Relaxed structures: C2/m In2Ge2O7(110) on P3121 Te(10-10)

4 cells of In2Ge2O7(110) on 4 of Te(10-10), with [1-14] along [2-42-3]; the film is strained by +1.1% and −3.0% in the plane and +1.1% along its normal. The learned potential PET-MAD placed the film on the substrate, for up to three pairs of terminations. DFT then relaxed up to 6 Å on each side of the interface, with the rest of the substrate held and the rest of the film rigid, and the same atoms of each slab alone.

The strained slab of C2/m In2Ge2O7(110) alone (32 Ge, 32 In and 112 O atoms), relaxed in r2SCAN+rVV10:
176
Lattice="8.9331 5.9503 0 -8.9331 5.9503 0 0 0 33.6" pbc="T T F"
O -2.064 1.786 6.562
O 4.636 3.273 6.561
O -6.53 4.761 6.561
O 0.169 6.249 6.561
O 0.919 2.345 6.819
O -3.548 5.321 6.818
O 3.152 6.809 6.818
O -1.315 9.784 6.818
In 2.888 2.541 7.358
In -1.579 5.516 7.358
In 5.121 7.004 7.358
In 0.654 9.979 7.358
Ge -0.663 2.181 7.549
Ge -5.13 5.156 7.548
Ge 1.57 6.644 7.549
Ge -2.897 9.619 7.548
O -1.085 3.7 8.387
O 5.614 5.187 8.387
O -5.552 6.675 8.387
O 1.148 8.163 8.387
O -0.67 0.932 8.778
O -5.137 3.907 8.778
O 1.563 5.395 8.777
O -2.903 8.369 8.777
O 3.052 3.173 9.339
O -1.414 6.148 9.338
O 5.286 7.636 9.339
O 0.819 10.611 9.338
Ge 0.099 0.109 10.105
Ge -4.367 3.085 10.105
Ge 2.332 4.572 10.105
Ge -2.134 7.547 10.105
In -1.047 4.312 10.448
In 5.652 5.8 10.448
In -5.514 7.287 10.448
In 1.186 8.775 10.448
O 1.314 1.086 10.903
O -3.153 4.061 10.903
O 3.547 5.549 10.903
O -0.92 8.524 10.903
O 0.943 4.199 11.106
O 7.643 5.686 11.105
O -3.524 7.174 11.105
O 3.176 8.661 11.105
O -0.98 2.673 11.984
O 3.076 2.88 11.97
O 5.72 4.16 11.984
O -5.446 5.648 11.984
O -1.39 5.855 11.97
O 1.254 7.135 11.984
O 5.31 7.343 11.97
O 0.843 10.318 11.97
In 1.034 2.532 12.542
In -3.433 5.508 12.542
In 3.267 6.995 12.542
In -1.199 9.97 12.542
Ge -2.437 2.3 12.886
Ge 4.263 3.787 12.886
Ge -6.903 5.275 12.886
Ge -0.203 6.762 12.886
O -3.06 3.699 13.744
O 3.64 5.186 13.744
O -7.527 6.674 13.744
O -0.827 8.161 13.744
O 0.251 5.678 14.153
O 6.951 7.165 14.153
O -4.216 8.653 14.153
O 2.484 10.14 14.153
O 1.304 3.169 14.552
O -3.162 6.144 14.552
O 3.538 7.632 14.552
O -0.929 10.607 14.552
Ge 0.685 4.571 15.406
Ge 7.385 6.059 15.406
Ge -3.782 7.546 15.406
Ge 2.918 9.034 15.406
In 1.679 1.359 15.754
In -2.787 4.334 15.754
In 3.913 5.821 15.754
In -0.554 8.797 15.754
O -0.359 0.997 16.336
O -4.826 3.972 16.336
O -0.77 4.193 16.311
O 1.874 5.46 16.336
O 5.929 5.681 16.311
O -5.237 7.168 16.311
O -2.593 8.435 16.336
O 1.463 8.656 16.311
O -2.689 2.702 17.289
O 1.367 2.909 17.276
O 4.011 4.189 17.289
O -7.156 5.677 17.289
O -3.099 5.884 17.276
O -0.456 7.165 17.289
O 3.6 7.372 17.276
O -0.866 10.347 17.276
In -0.675 2.562 17.848
In 6.024 4.049 17.848
In -5.142 5.537 17.848
In 1.558 7.024 17.848
Ge 2.554 3.817 18.192
Ge -1.913 6.792 18.192
Ge 4.787 8.279 18.192
Ge 0.321 11.254 18.192
O -0.303 0.753 19.049
O -4.769 3.728 19.049
O 1.931 5.215 19.049
O -2.536 8.191 19.049
O 3.008 2.732 19.459
O -1.458 5.707 19.459
O 5.242 7.195 19.459
O 0.775 10.17 19.459
O -0.405 3.198 19.857
O 6.295 4.686 19.857
O -4.871 6.174 19.857
O 1.828 7.661 19.857
Ge -1.025 4.6 20.712
Ge 5.675 6.088 20.712
Ge -5.491 7.575 20.712
Ge 1.209 9.063 20.712
In -0.03 1.388 21.06
In -4.496 4.363 21.06
In 2.203 5.851 21.06
In -2.263 8.826 21.06
O -2.48 4.222 21.616
O 0.165 5.489 21.642
O 4.22 5.71 21.616
O 6.865 6.977 21.642
O -6.946 7.197 21.616
O -4.302 8.464 21.642
O -0.246 8.685 21.616
O 2.398 9.952 21.642
O 2.301 4.189 22.504
O -2.166 7.164 22.504
O 4.534 8.651 22.504
O 0.068 11.626 22.504
O -0.303 2.831 22.705
O 6.397 4.319 22.705
O -4.77 5.806 22.705
O 1.93 7.294 22.705
In -2.407 2.592 23.155
In 4.293 4.08 23.155
In -6.873 5.567 23.155
In -0.174 7.055 23.155
Ge 0.905 3.822 23.498
Ge 7.605 5.309 23.498
Ge -3.562 6.797 23.498
Ge 3.138 8.284 23.498
O 0.176 5.216 24.26
O 6.876 6.704 24.26
O -4.291 8.191 24.26
O 2.409 9.679 24.26
O 1.651 3.002 24.843
O -2.816 5.977 24.843
O 3.884 7.465 24.843
O -0.582 10.44 24.843
O -2.374 3.202 25.221
O 4.325 4.689 25.221
O -6.841 6.177 25.221
O -0.141 7.665 25.221
Ge 1.665 1.741 26.061
Ge -2.802 4.716 26.061
Ge 3.898 6.204 26.061
Ge -0.568 9.179 26.061
In -1.88 1.382 26.245
In -6.346 4.357 26.245
In 0.353 5.845 26.245
In -4.113 8.82 26.245
O 0.089 1.564 26.806
O -4.377 4.539 26.806
O 2.322 6.026 26.806
O -2.144 9.002 26.806
O 3.069 2.135 27.045
O -1.398 5.11 27.045
O 5.302 6.598 27.045
O 0.836 9.573 27.045
